Relaxed structures: InP0.1875Sb0.8125/InSb on InP0.25Sb0.75(110)

Each layer is strained to the substrate's lattice, and an alloy is one quasirandom cell.

Bulk InP0.1875Sb0.8125, strained in its (110) plane (16 In, 3 P and 13 Sb atoms), relaxed in r2SCAN+rVV10:
32
Lattice="9.0043 0 0 0 12.734 0 0 0 9.0966" pbc="T T T"
P 2.184 4.772 1.203
Sb 6.781 4.783 1.184
In 4.341 6.216 1.176
Sb 2.198 11.137 1.189
Sb 6.813 11.135 1.188
In 4.506 12.702 1.163
In 0.003 0.134 1.281
In 0.12 6.363 1.267
In 2.124 3.199 3.288
P 0.037 1.641 3.382
Sb 4.483 1.639 3.388
In 6.899 3.076 3.397
P 0.029 7.904 3.375
Sb 4.487 7.927 3.387
In 2.111 9.428 3.407
In 6.908 9.397 3.387
In 0.025 0.165 5.528
In 0.016 6.485 5.535
Sb 6.808 4.771 5.631
Sb 2.199 11.137 5.627
Sb 6.811 11.138 5.628
In 4.487 0.004 5.657
Sb 2.203 4.753 5.658
In 4.496 6.336 5.668
Sb 0.025 1.608 7.975
Sb 4.464 1.628 7.982
In 6.774 3.226 7.963
Sb 0.023 7.896 7.977
Sb 4.48 7.916 7.997
In 2.222 9.593 7.957
In 6.785 9.558 7.974
In 2.209 3.345 8.123

Bulk InSb, strained in its (110) plane (InSb), relaxed in r2SCAN+rVV10:
{"group": "Imm2", "cell": {"a": 4.502, "b": 4.702, "c": 6.367}, "sites": [["In", "2a", 0, 0, 0.004], ["Sb", "2b", 0, 0.5, 0.246]]}

A superlattice of the two layers (64 In, 6 P and 58 Sb atoms), relaxed in r2SCAN:
128
Lattice="9.0043 0 0 0 12.734 0 0 0 36.9993" pbc="T T T"
Sb 6.792 4.77 1.134
Sb 2.18 11.119 1.126
Sb 6.828 11.119 1.142
In 4.504 12.657 1.135
P 2.176 4.761 1.19
In 4.341 6.181 1.154
In 0.003 0.141 1.267
In 0.122 6.363 1.26
Sb 4.483 1.617 3.347
In 2.125 3.18 3.263
Sb 4.488 7.918 3.346
In 6.909 9.389 3.348
P 0.034 1.63 3.37
In 6.896 3.064 3.354
P 0.03 7.898 3.361
In 2.111 9.423 3.36
In 0.023 0.147 5.504
In 0.016 6.471 5.511
Sb 2.207 4.743 5.622
Sb 6.805 4.758 5.595
In 4.497 6.331 5.632
Sb 2.2 11.124 5.591
Sb 6.808 11.125 5.593
In 4.486 12.727 5.625
Sb 0.024 1.596 7.943
In 6.774 3.216 7.932
Sb 0.023 7.889 7.946
In 6.783 9.549 7.939
In 2.222 9.588 7.93
Sb 4.468 1.612 7.952
Sb 4.479 7.91 7.962
In 2.213 3.327 8.077
P 2.188 4.766 10.238
In 4.342 6.212 10.238
In 4.509 12.694 10.236
In 0.002 0.119 10.341
Sb 6.779 4.772 10.256
In 0.121 6.348 10.325
Sb 2.202 11.124 10.269
Sb 6.811 11.119 10.255
In 2.125 3.201 12.316
P 0.039 1.644 12.425
P 0.035 7.887 12.431
In 6.907 9.363 12.443
Sb 4.478 1.632 12.463
In 6.896 3.072 12.479
Sb 4.484 7.901 12.468
In 2.113 9.417 12.496
In 0.018 0.161 14.552
In 0.008 6.499 14.606
Sb 2.189 4.751 14.678
Sb 6.823 4.754 14.735
Sb 2.183 11.122 14.728
Sb 6.828 11.125 14.66
In 4.495 12.681 14.699
In 4.503 6.303 14.752
Sb 8.999 1.55 17.017
Sb 4.509 1.566 17.019
In 2.235 3.202 17.033
Sb 9 7.945 17.028
Sb 4.512 7.965 17.03
In 6.775 9.622 17.046
In 6.772 3.216 17.079
In 2.235 9.595 17.087
In 0.001 0.016 19.381
In 4.505 0.065 19.394
Sb 2.268 4.759 19.379
Sb 6.74 4.763 19.416
In 0.002 6.383 19.372
In 4.505 6.432 19.387
Sb 2.267 11.134 19.427
Sb 6.74 11.131 19.412
Sb 0.002 1.58 21.727
In 2.252 3.227 21.744
Sb 0 7.937 21.727
Sb 4.502 1.583 21.758
In 6.754 3.222 21.762
Sb 4.503 7.941 21.758
In 2.251 9.58 21.763
In 6.753 9.584 21.761
In 0.002 0.047 24.09
In 4.5 0.036 24.104
Sb 2.248 4.758 24.107
Sb 6.757 4.764 24.106
In 0.002 6.408 24.09
In 4.5 6.397 24.105
Sb 2.247 11.13 24.103
Sb 6.757 11.131 24.108
In 2.247 9.584 26.446
Sb 0.002 1.58 26.452
Sb 4.499 1.585 26.452
In 2.248 3.23 26.473
In 6.756 3.22 26.45
Sb 0.001 7.938 26.451
Sb 4.5 7.943 26.453
In 6.756 9.583 26.458
In 0 0.044 28.809
In 4.501 0.034 28.795
Sb 2.247 4.755 28.843
Sb 6.756 4.764 28.794
In 0.001 6.409 28.815
In 4.5 6.4 28.804
Sb 2.246 11.133 28.786
Sb 6.756 11.132 28.804
Sb 4.507 1.568 31.149
In 6.753 3.214 31.133
Sb 4.506 7.961 31.14
In 2.248 9.59 31.128
Sb 8.998 1.563 31.18
In 2.25 3.202 31.201
Sb 8.997 7.954 31.168
In 6.753 9.614 31.169
In 0.005 0.029 33.548
In 4.491 0.08 33.532
Sb 6.735 4.767 33.465
In 0.006 6.373 33.497
In 4.493 6.427 33.488
Sb 2.263 11.136 33.469
Sb 6.735 11.132 33.544
Sb 2.266 4.751 33.556
In 6.757 3.218 35.802
In 6.768 9.508 35.849
In 2.237 9.572 35.786
Sb 0.029 1.624 35.877
Sb 4.46 1.626 35.886
Sb 0.031 7.879 35.869
Sb 4.472 7.888 35.883
In 2.228 3.348 36.015
